Relaxed surfaces of CsAs4Rh16Al12 (P4/mmm)

Miller indices refer to the conventional cell with roughly a = 5.8 Å, c = 16.5 Å. A slab's termination, or an adsorbate's site, needn't be the most stable one. Unless it was free, the lattice is the bulk crystal's, which may come from another functional.

A (001) slab with Cs beyond the crystal's formula (12 Al, 4 As, 2 Cs and 16 Rh atoms), relaxed in r2SCAN:
34
Lattice="5.8195 0 0 0 5.8195 0 0 0 32.9843" pbc="T T F"
Cs 0 0 8.527
As 2.91 0 10.481
As 0 2.91 10.481
Rh 1.454 1.454 11.888
Rh 4.365 1.454 11.888
Rh 1.454 4.365 11.888
Rh 4.365 4.365 11.888
Al 0 0 13.336
Al 2.91 2.91 13.337
Al 2.91 0 13.455
Al 0 2.91 13.455
Rh 1.455 1.455 14.973
Rh 4.365 1.455 14.973
Rh 1.455 4.365 14.973
Rh 4.365 4.365 14.973
Al 0 0 16.492
Al 2.91 0 16.492
Al 0 2.91 16.492
Al 2.91 2.91 16.492
Rh 1.455 1.455 18.011
Rh 4.365 1.455 18.011
Rh 1.455 4.365 18.011
Rh 4.365 4.365 18.011
Al 2.91 0 19.529
Al 0 2.91 19.529
Al 0 0 19.649
Al 2.91 2.91 19.647
Rh 1.454 1.454 21.096
Rh 4.365 1.454 21.096
Rh 1.454 4.365 21.096
Rh 4.365 4.365 21.096
As 2.91 0 22.503
As 0 2.91 22.503
Cs 0 0 24.457

A (001) slab (24 Al, 8 As, 2 Cs and 32 Rh atoms), relaxed in r2SCAN:
66
Lattice="8.23 0 0 0 8.23 0 0 0 32.9843" pbc="T T F"
Cs 0 0 8.452
As 2.077 2.077 10.496
As 6.153 2.077 10.496
As 2.077 6.153 10.496
As 6.153 6.153 10.496
Rh 2.058 0 11.862
Rh 6.172 0 11.862
Rh 0 2.058 11.862
Rh 4.115 2.058 11.881
Rh 2.058 4.115 11.881
Rh 6.172 4.115 11.881
Rh 0 6.172 11.862
Rh 4.115 6.172 11.881
Al 0 0 13.324
Al 4.115 0 13.333
Al 0 4.115 13.333
Al 4.115 4.115 13.34
Al 2.052 2.052 13.457
Al 6.178 2.052 13.457
Al 2.052 6.178 13.457
Al 6.178 6.178 13.457
Rh 2.057 0 14.969
Rh 6.173 0 14.969
Rh 0 2.057 14.969
Rh 4.115 2.057 14.967
Rh 2.057 4.115 14.967
Rh 6.173 4.115 14.967
Rh 0 6.173 14.969
Rh 4.115 6.173 14.967
Al 0 0 16.493
Al 4.115 0 16.492
Al 2.058 2.058 16.492
Al 6.173 2.058 16.492
Al 0 4.115 16.492
Al 4.115 4.115 16.491
Al 2.058 6.173 16.492
Al 6.173 6.173 16.492
Rh 2.058 0 18.018
Rh 6.172 0 18.018
Rh 0 2.058 18.018
Rh 4.115 2.058 18.015
Rh 2.058 4.115 18.015
Rh 6.172 4.115 18.015
Rh 0 6.172 18.018
Rh 4.115 6.172 18.015
Al 2.063 2.063 19.527
Al 6.167 2.063 19.527
Al 2.063 6.167 19.527
Al 6.167 6.167 19.527
Al 0 0 19.644
Al 4.115 0 19.651
Al 0 4.115 19.651
Al 4.115 4.115 19.66
Rh 2.057 0 21.104
Rh 6.173 0 21.104
Rh 0 2.057 21.104
Rh 4.115 2.057 21.122
Rh 2.057 4.115 21.122
Rh 6.173 4.115 21.122
Rh 0 6.173 21.104
Rh 4.115 6.173 21.122
As 2.038 2.038 22.488
As 6.192 2.038 22.488
As 2.038 6.192 22.488
As 6.192 6.192 22.488
Cs 4.115 4.115 24.532
